Relaxed structures from a DFT study of these cases:
- a 2-atom Ir cluster on Ti(0001)
- a single Ir adatom on Ti(0001)
- a 3-atom Ir cluster on Ti(0001)
- a 4-atom Ir cluster on Ti(0001)
- a 5-atom Ir cluster on Ti(0001)
- a 6-atom Ir cluster on Ti(0001)

They can include metastable forms and reference structures, such as a clean host or a free molecule. Learned potentials proposed many of the starting structures, and made any amorphous part.

A slab (Ir4Ti64, net moment 11.8 μB), relaxed in r2SCAN+rVV10 with the first 32 atoms held:
68
Lattice="11.712 0 0 5.856 10.1429 0 0 0 25.4" pbc="T T F"
Ti 0 0 2
Ti 2.928 0 2
Ti 5.856 0 2
Ti 8.784 0 2
Ti 1.464 2.535 2
Ti 4.392 2.535 2
Ti 7.32 2.535 2
Ti 10.248 2.535 2
Ti 2.928 5.072 2
Ti 5.856 5.072 2
Ti 8.784 5.072 2
Ti 11.712 5.072 2
Ti 4.392 7.607 2
Ti 7.32 7.607 2
Ti 10.248 7.607 2
Ti 13.176 7.607 2
Ti 2.928 1.691 4.313
Ti 5.856 1.691 4.313
Ti 8.784 1.691 4.313
Ti 11.712 1.691 4.313
Ti 4.392 4.226 4.313
Ti 7.32 4.226 4.313
Ti 10.248 4.226 4.313
Ti 13.176 4.226 4.313
Ti 5.856 6.762 4.313
Ti 8.784 6.762 4.313
Ti 11.712 6.762 4.313
Ti 14.64 6.762 4.313
Ti 7.32 9.297 4.313
Ti 10.248 9.297 4.313
Ti 13.176 9.297 4.313
Ti 16.104 9.297 4.313
Ti 8.889 0.002 6.629
Ti 1.558 2.559 6.607
Ti 10.251 2.635 6.62
Ti 5.846 0.065 6.652
Ti 7.152 2.546 6.746
Ti 3.033 5.121 6.723
Ti 13.151 7.446 6.693
Ti 10.288 7.598 6.716
Ti 5.81 9.978 6.726
Ti 2.777 0.083 6.804
Ti 5.888 5.104 6.767
Ti 11.609 5.066 6.79
Ti 7.409 7.596 6.805
Ti 16.026 7.679 6.85
Ti 4.372 2.446 6.888
Ti 8.818 4.977 6.898
Ti 11.758 1.635 8.691
Ti 13.179 9.228 8.72
Ti 8.744 1.759 8.758
Ti 13.236 4.261 8.8
Ti 10.198 9.321 8.827
Ti 5.842 6.816 8.941
Ti 4.461 4.205 8.966
Ti 7.289 4.182 9.024
Ti 8.876 6.746 9.017
Ti 11.694 6.787 9.042
Ti 14.61 6.776 9.026
Ti 7.221 9.266 9.034
Ti 2.79 1.796 9.138
Ti 5.894 1.507 9.198
Ti 10.385 4.054 9.214
Ti 15.995 9.457 9.203
Ir 7.744 0.449 10.598
Ir 10.21 1.453 10.596
Ir 12.471 2.923 10.569
Ir 11.619 8.732 10.555

A slab (Ir4Ti64, net moment 12.9 μB), relaxed in RPBE with the first 32 atoms held:
68
Lattice="11.8676 0 0 5.9338 10.2777 0 0 0 25.7376" pbc="T T F"
Ti 0 0 2.027
Ti 2.967 0 2.027
Ti 5.934 0 2.027
Ti 8.9 0 2.027
Ti 1.483 2.569 2.027
Ti 4.451 2.569 2.027
Ti 7.418 2.569 2.027
Ti 10.384 2.569 2.027
Ti 2.967 5.139 2.027
Ti 5.934 5.139 2.027
Ti 8.9 5.139 2.027
Ti 11.867 5.139 2.027
Ti 4.451 7.708 2.027
Ti 7.418 7.708 2.027
Ti 10.384 7.708 2.027
Ti 13.351 7.708 2.027
Ti 2.967 1.713 4.37
Ti 5.934 1.713 4.37
Ti 8.9 1.713 4.37
Ti 11.867 1.713 4.37
Ti 4.451 4.282 4.37
Ti 7.418 4.282 4.37
Ti 10.384 4.282 4.37
Ti 13.351 4.282 4.37
Ti 5.934 6.852 4.37
Ti 8.9 6.852 4.37
Ti 11.867 6.852 4.37
Ti 14.835 6.852 4.37
Ti 7.418 9.421 4.37
Ti 10.384 9.421 4.37
Ti 13.351 9.421 4.37
Ti 16.318 9.421 4.37
Ti 9.007 0.002 6.706
Ti 5.935 0.074 6.731
Ti 1.578 2.581 6.679
Ti 10.393 2.681 6.699
Ti 7.257 2.595 6.798
Ti 11.764 5.139 6.829
Ti 3.068 5.196 6.78
Ti 5.956 5.162 6.817
Ti 13.339 7.555 6.757
Ti 10.421 7.704 6.779
Ti 5.889 10.106 6.776
Ti 2.824 0.09 6.861
Ti 7.515 7.687 6.859
Ti 16.237 7.776 6.905
Ti 4.427 2.488 6.951
Ti 8.939 5.061 6.975
Ti 11.905 1.643 8.799
Ti 8.857 1.783 8.862
Ti 13.402 4.303 8.881
Ti 13.347 9.344 8.851
Ti 10.338 9.456 8.923
Ti 4.509 4.285 9.042
Ti 5.935 6.887 8.998
Ti 7.355 4.265 9.077
Ti 14.82 6.831 9.086
Ti 9.005 6.861 9.101
Ti 11.838 6.882 9.111
Ti 7.322 9.37 9.081
Ti 2.805 1.833 9.2
Ti 5.986 1.563 9.272
Ti 10.527 4.111 9.281
Ti 16.223 9.569 9.274
Ir 7.808 0.469 10.732
Ir 10.328 1.433 10.726
Ir 12.606 2.97 10.689
Ir 11.742 8.799 10.684

A slab (Ir5Ti64, net moment 10.2 μB), relaxed in PBEsol with the first 32 atoms held:
69
Lattice="11.6044 0 0 5.8022 10.0497 0 0 0 25.1666" pbc="T T F"
Ti 0 0 1.982
Ti 2.901 0 1.982
Ti 5.802 0 1.982
Ti 8.703 0 1.982
Ti 1.45 2.512 1.982
Ti 4.352 2.512 1.982
Ti 7.253 2.512 1.982
Ti 10.154 2.512 1.982
Ti 2.901 5.025 1.982
Ti 5.802 5.025 1.982
Ti 8.703 5.025 1.982
Ti 11.604 5.025 1.982
Ti 4.352 7.537 1.982
Ti 7.253 7.537 1.982
Ti 10.154 7.537 1.982
Ti 13.055 7.537 1.982
Ti 2.901 1.675 4.273
Ti 5.802 1.675 4.273
Ti 8.703 1.675 4.273
Ti 11.604 1.675 4.273
Ti 4.352 4.187 4.273
Ti 7.253 4.187 4.273
Ti 10.154 4.187 4.273
Ti 13.055 4.187 4.273
Ti 5.802 6.7 4.273
Ti 8.703 6.7 4.273
Ti 11.604 6.7 4.273
Ti 14.506 6.7 4.273
Ti 7.253 9.212 4.273
Ti 10.154 9.212 4.273
Ti 13.055 9.212 4.273
Ti 15.956 9.212 4.273
Ti 7.366 2.474 6.546
Ti 8.758 5.123 6.517
Ti 11.695 5.063 6.525
Ti 0.035 0.046 6.614
Ti 2.98 0.014 6.57
Ti 10.09 2.35 6.619
Ti 4.385 2.608 6.559
Ti 5.601 5.074 6.624
Ti 13.168 7.595 6.612
Ti 12.879 2.622 6.652
Ti 7.236 7.327 6.726
Ti 4.435 7.612 6.677
Ti 10 7.594 6.712
Ti 11.573 9.854 6.652
Ti 8.629 0.044 6.787
Ti 2.866 4.924 6.803
Ti 5.815 1.591 8.635
Ti 10.212 4.11 8.59
Ti 7.211 4.252 8.588
Ti 2.792 1.741 8.674
Ti 11.638 6.772 8.667
Ti 7.283 9.117 8.696
Ti 14.569 6.726 8.816
Ti 5.703 6.601 8.928
Ti 13.035 9.172 8.92
Ti 16.02 9.257 8.869
Ti 11.581 1.607 8.952
Ti 12.884 4.306 9.017
Ti 10.031 9.304 9.048
Ti 8.602 1.802 9.083
Ti 4.385 4.042 9.084
Ti 8.823 6.502 9.066
Ir 10.838 5.468 10.448
Ir 1.584 0.547 10.457
Ir 4.192 1.296 10.505
Ir 6.201 3.002 10.491
Ir 8.638 3.952 10.466

A slab (Ir5Ti64, net moment 14 μB), relaxed in r2SCAN+rVV10 with the first 32 atoms held:
69
Lattice="11.712 0 0 5.856 10.1429 0 0 0 25.4" pbc="T T F"
Ti 0 0 2
Ti 2.928 0 2
Ti 5.856 0 2
Ti 8.784 0 2
Ti 1.464 2.535 2
Ti 4.392 2.535 2
Ti 7.32 2.535 2
Ti 10.248 2.535 2
Ti 2.928 5.072 2
Ti 5.856 5.072 2
Ti 8.784 5.072 2
Ti 11.712 5.072 2
Ti 4.392 7.607 2
Ti 7.32 7.607 2
Ti 10.248 7.607 2
Ti 13.176 7.607 2
Ti 2.928 1.691 4.313
Ti 5.856 1.691 4.313
Ti 8.784 1.691 4.313
Ti 11.712 1.691 4.313
Ti 4.392 4.226 4.313
Ti 7.32 4.226 4.313
Ti 10.248 4.226 4.313
Ti 13.176 4.226 4.313
Ti 5.856 6.762 4.313
Ti 8.784 6.762 4.313
Ti 11.712 6.762 4.313
Ti 14.64 6.762 4.313
Ti 7.32 9.297 4.313
Ti 10.248 9.297 4.313
Ti 13.176 9.297 4.313
Ti 16.104 9.297 4.313
Ti 7.419 2.504 6.633
Ti 4.416 2.622 6.644
Ti 11.786 5.122 6.612
Ti 8.823 5.159 6.608
Ti 0.027 0.033 6.712
Ti 2.987 0.009 6.661
Ti 10.191 2.388 6.739
Ti 13.011 2.634 6.749
Ti 5.678 5.099 6.737
Ti 13.26 7.647 6.723
Ti 11.655 9.976 6.744
Ti 7.315 7.424 6.824
Ti 4.443 7.673 6.803
Ti 10.102 7.659 6.836
Ti 8.713 0.049 6.881
Ti 2.915 4.978 6.883
Ti 5.86 1.636 8.749
Ti 10.307 4.169 8.715
Ti 7.291 4.28 8.718
Ti 2.834 1.75 8.785
Ti 11.729 6.834 8.827
Ti 7.347 9.226 8.823
Ti 14.685 6.745 8.956
Ti 13.13 9.293 9.036
Ti 16.151 9.368 9.003
Ti 11.714 1.635 9.064
Ti 13.033 4.338 9.113
Ti 5.804 6.677 9.05
Ti 8.698 1.84 9.202
Ti 4.432 4.075 9.205
Ti 8.897 6.578 9.209
Ti 10.134 9.406 9.17
Ir 1.624 0.574 10.577
Ir 4.249 1.328 10.621
Ir 6.275 3.041 10.612
Ir 8.735 4.005 10.587
Ir 11.011 5.458 10.582

A slab (Ir5Ti64, net moment 14.2 μB), relaxed in RPBE with the first 32 atoms held:
69
Lattice="11.8676 0 0 5.9338 10.2777 0 0 0 25.7376" pbc="T T F"
Ti 0 0 2.027
Ti 2.967 0 2.027
Ti 5.934 0 2.027
Ti 8.9 0 2.027
Ti 1.483 2.569 2.027
Ti 4.451 2.569 2.027
Ti 7.418 2.569 2.027
Ti 10.384 2.569 2.027
Ti 2.967 5.139 2.027
Ti 5.934 5.139 2.027
Ti 8.9 5.139 2.027
Ti 11.867 5.139 2.027
Ti 4.451 7.708 2.027
Ti 7.418 7.708 2.027
Ti 10.384 7.708 2.027
Ti 13.351 7.708 2.027
Ti 2.967 1.713 4.37
Ti 5.934 1.713 4.37
Ti 8.9 1.713 4.37
Ti 11.867 1.713 4.37
Ti 4.451 4.282 4.37
Ti 7.418 4.282 4.37
Ti 10.384 4.282 4.37
Ti 13.351 4.282 4.37
Ti 5.934 6.852 4.37
Ti 8.9 6.852 4.37
Ti 11.867 6.852 4.37
Ti 14.835 6.852 4.37
Ti 7.418 9.421 4.37
Ti 10.384 9.421 4.37
Ti 13.351 9.421 4.37
Ti 16.318 9.421 4.37
Ti 3.029 0.014 6.742
Ti 7.521 2.537 6.707
Ti 4.469 2.648 6.724
Ti 8.952 5.231 6.686
Ti 11.948 5.169 6.691
Ti 0.026 0.021 6.78
Ti 10.326 2.419 6.785
Ti 13.197 2.665 6.814
Ti 5.751 5.169 6.787
Ti 4.504 7.767 6.849
Ti 13.445 7.755 6.782
Ti 11.829 10.103 6.804
Ti 8.835 0.049 6.943
Ti 7.414 7.514 6.891
Ti 10.24 7.762 6.877
Ti 2.944 5.043 6.953
Ti 10.433 4.211 8.825
Ti 7.381 4.342 8.82
Ti 5.942 1.643 8.858
Ti 2.866 1.767 8.921
Ti 11.891 6.908 8.899
Ti 7.449 9.341 8.931
Ti 14.88 6.858 9.035
Ti 11.858 1.634 9.138
Ti 5.848 6.765 9.105
Ti 13.323 9.391 9.099
Ti 16.368 9.472 9.071
Ti 13.184 4.4 9.197
Ti 10.285 9.529 9.234
Ti 8.809 1.86 9.276
Ti 4.501 4.136 9.288
Ti 9.024 6.651 9.263
Ir 1.589 0.578 10.711
Ir 6.339 3.067 10.739
Ir 8.827 4.042 10.718
Ir 11.119 5.556 10.702
Ir 4.302 1.301 10.756

A slab (Ir6Ti64, net moment 9.9 μB), relaxed in PBEsol with the first 32 atoms held:
70
Lattice="11.6044 0 0 5.8022 10.0497 0 0 0 25.1666" pbc="T T F"
Ti 0 0 1.982
Ti 2.901 0 1.982
Ti 5.802 0 1.982
Ti 8.703 0 1.982
Ti 1.45 2.512 1.982
Ti 4.352 2.512 1.982
Ti 7.253 2.512 1.982
Ti 10.154 2.512 1.982
Ti 2.901 5.025 1.982
Ti 5.802 5.025 1.982
Ti 8.703 5.025 1.982
Ti 11.604 5.025 1.982
Ti 4.352 7.537 1.982
Ti 7.253 7.537 1.982
Ti 10.154 7.537 1.982
Ti 13.055 7.537 1.982
Ti 2.901 1.675 4.273
Ti 5.802 1.675 4.273
Ti 8.703 1.675 4.273
Ti 11.604 1.675 4.273
Ti 4.352 4.187 4.273
Ti 7.253 4.187 4.273
Ti 10.154 4.187 4.273
Ti 13.055 4.187 4.273
Ti 5.802 6.7 4.273
Ti 8.703 6.7 4.273
Ti 11.604 6.7 4.273
Ti 14.506 6.7 4.273
Ti 7.253 9.212 4.273
Ti 10.154 9.212 4.273
Ti 13.055 9.212 4.273
Ti 15.956 9.212 4.273
Ti 8.811 0.018 6.535
Ti 5.875 0.098 6.532
Ti 10.23 2.569 6.536
Ti 2.698 0.059 6.634
Ti 5.893 5.065 6.565
Ti 14.523 5.103 6.599
Ti 12.975 7.383 6.636
Ti 10.245 7.475 6.566
Ti 7.321 7.602 6.571
Ti 4.324 2.303 6.692
Ti 1.594 2.62 6.66
Ti 7.045 2.59 6.666
Ti 8.696 4.805 6.709
Ti 15.775 7.642 6.667
Ti 5.775 9.885 6.724
Ti 11.531 5.029 6.841
Ti 8.648 1.81 8.615
Ti 4.369 4.108 8.648
Ti 13.109 9.163 8.621
Ti 10.11 9.254 8.592
Ti 11.685 1.684 8.678
Ti 8.72 6.586 8.701
Ti 5.685 6.789 8.691
Ti 13.175 4.249 8.909
Ti 2.851 1.58 8.955
Ti 10.183 3.987 9.025
Ti 14.47 6.652 8.962
Ti 5.857 1.5 9.072
Ti 7.1 4.288 9.076
Ti 11.505 6.81 9.102
Ti 7.281 9.074 9.064
Ti 15.839 9.427 9.073
Ir 4.454 5.545 10.445
Ir 7.74 0.508 10.49
Ir 10.159 1.641 10.46
Ir 7.047 6.329 10.536
Ir 9.039 8.059 10.52
Ir 11.498 8.928 10.492

A slab (Ir6Ti64, net moment 15.7 μB), relaxed in r2SCAN+rVV10 with the first 32 atoms held:
70
Lattice="11.712 0 0 5.856 10.1429 0 0 0 25.4" pbc="T T F"
Ti 0 0 2
Ti 2.928 0 2
Ti 5.856 0 2
Ti 8.784 0 2
Ti 1.464 2.535 2
Ti 4.392 2.535 2
Ti 7.32 2.535 2
Ti 10.248 2.535 2
Ti 2.928 5.072 2
Ti 5.856 5.072 2
Ti 8.784 5.072 2
Ti 11.712 5.072 2
Ti 4.392 7.607 2
Ti 7.32 7.607 2
Ti 10.248 7.607 2
Ti 13.176 7.607 2
Ti 2.928 1.691 4.313
Ti 5.856 1.691 4.313
Ti 8.784 1.691 4.313
Ti 11.712 1.691 4.313
Ti 4.392 4.226 4.313
Ti 7.32 4.226 4.313
Ti 10.248 4.226 4.313
Ti 13.176 4.226 4.313
Ti 5.856 6.762 4.313
Ti 8.784 6.762 4.313
Ti 11.712 6.762 4.313
Ti 14.64 6.762 4.313
Ti 7.32 9.297 4.313
Ti 10.248 9.297 4.313
Ti 13.176 9.297 4.313
Ti 16.104 9.297 4.313
Ti 8.864 0.015 6.616
Ti 5.918 0.089 6.624
Ti 10.304 2.573 6.618
Ti 10.318 7.544 6.648
Ti 2.738 0.045 6.742
Ti 5.929 5.108 6.657
Ti 14.64 5.135 6.7
Ti 13.088 7.47 6.748
Ti 7.376 7.663 6.661
Ti 4.37 2.341 6.798
Ti 1.586 2.628 6.758
Ti 7.119 2.606 6.778
Ti 8.758 4.864 6.797
Ti 15.931 7.704 6.776
Ti 5.831 9.987 6.824
Ti 11.637 5.073 6.925
Ti 8.73 1.809 8.746
Ti 13.227 9.248 8.749
Ti 10.217 9.316 8.717
Ti 11.775 1.692 8.801
Ti 4.402 4.17 8.773
Ti 8.787 6.652 8.816
Ti 5.745 6.841 8.818
Ti 13.266 4.279 9.03
Ti 2.897 1.606 9.076
Ti 10.263 4.042 9.135
Ti 14.618 6.726 9.079
Ti 5.924 1.519 9.211
Ti 7.165 4.325 9.177
Ti 11.618 6.87 9.219
Ti 7.361 9.155 9.19
Ti 16.005 9.503 9.187
Ir 7.84 0.494 10.611
Ir 10.253 1.705 10.58
Ir 4.504 5.609 10.567
Ir 9.15 8.115 10.632
Ir 11.619 9.009 10.611
Ir 7.129 6.381 10.652

A slab (Ir6Ti64, net moment 16.8 μB), relaxed in RPBE with the first 32 atoms held:
70
Lattice="11.8676 0 0 5.9338 10.2777 0 0 0 25.7376" pbc="T T F"
Ti 0 0 2.027
Ti 2.967 0 2.027
Ti 5.934 0 2.027
Ti 8.9 0 2.027
Ti 1.483 2.569 2.027
Ti 4.451 2.569 2.027
Ti 7.418 2.569 2.027
Ti 10.384 2.569 2.027
Ti 2.967 5.139 2.027
Ti 5.934 5.139 2.027
Ti 8.9 5.139 2.027
Ti 11.867 5.139 2.027
Ti 4.451 7.708 2.027
Ti 7.418 7.708 2.027
Ti 10.384 7.708 2.027
Ti 13.351 7.708 2.027
Ti 2.967 1.713 4.37
Ti 5.934 1.713 4.37
Ti 8.9 1.713 4.37
Ti 11.867 1.713 4.37
Ti 4.451 4.282 4.37
Ti 7.418 4.282 4.37
Ti 10.384 4.282 4.37
Ti 13.351 4.282 4.37
Ti 5.934 6.852 4.37
Ti 8.9 6.852 4.37
Ti 11.867 6.852 4.37
Ti 14.835 6.852 4.37
Ti 7.418 9.421 4.37
Ti 10.384 9.421 4.37
Ti 13.351 9.421 4.37
Ti 16.318 9.421 4.37
Ti 8.994 0.012 6.7
Ti 5.999 0.091 6.696
Ti 10.449 2.618 6.702
Ti 6.007 5.179 6.736
Ti 10.462 7.653 6.729
Ti 7.47 7.76 6.739
Ti 2.775 0.048 6.793
Ti 7.218 2.643 6.827
Ti 1.605 2.665 6.82
Ti 14.841 5.199 6.765
Ti 13.272 7.569 6.797
Ti 16.157 7.812 6.835
Ti 4.427 2.372 6.858
Ti 8.889 4.933 6.866
Ti 5.908 10.124 6.886
Ti 11.798 5.15 6.998
Ti 8.844 1.834 8.843
Ti 10.342 9.459 8.819
Ti 11.932 1.72 8.901
Ti 4.467 4.218 8.879
Ti 8.911 6.747 8.925
Ti 5.821 6.931 8.94
Ti 13.396 9.377 8.852
Ti 2.915 1.627 9.128
Ti 13.461 4.34 9.108
Ti 14.812 6.798 9.147
Ti 10.41 4.081 9.213
Ti 6 1.538 9.264
Ti 7.278 4.396 9.259
Ti 11.775 6.982 9.299
Ti 7.464 9.28 9.256
Ti 16.198 9.647 9.266
Ir 7.905 0.52 10.736
Ir 10.378 1.717 10.706
Ir 4.519 5.686 10.695
Ir 11.747 9.135 10.738
Ir 7.218 6.442 10.789
Ir 9.238 8.237 10.763
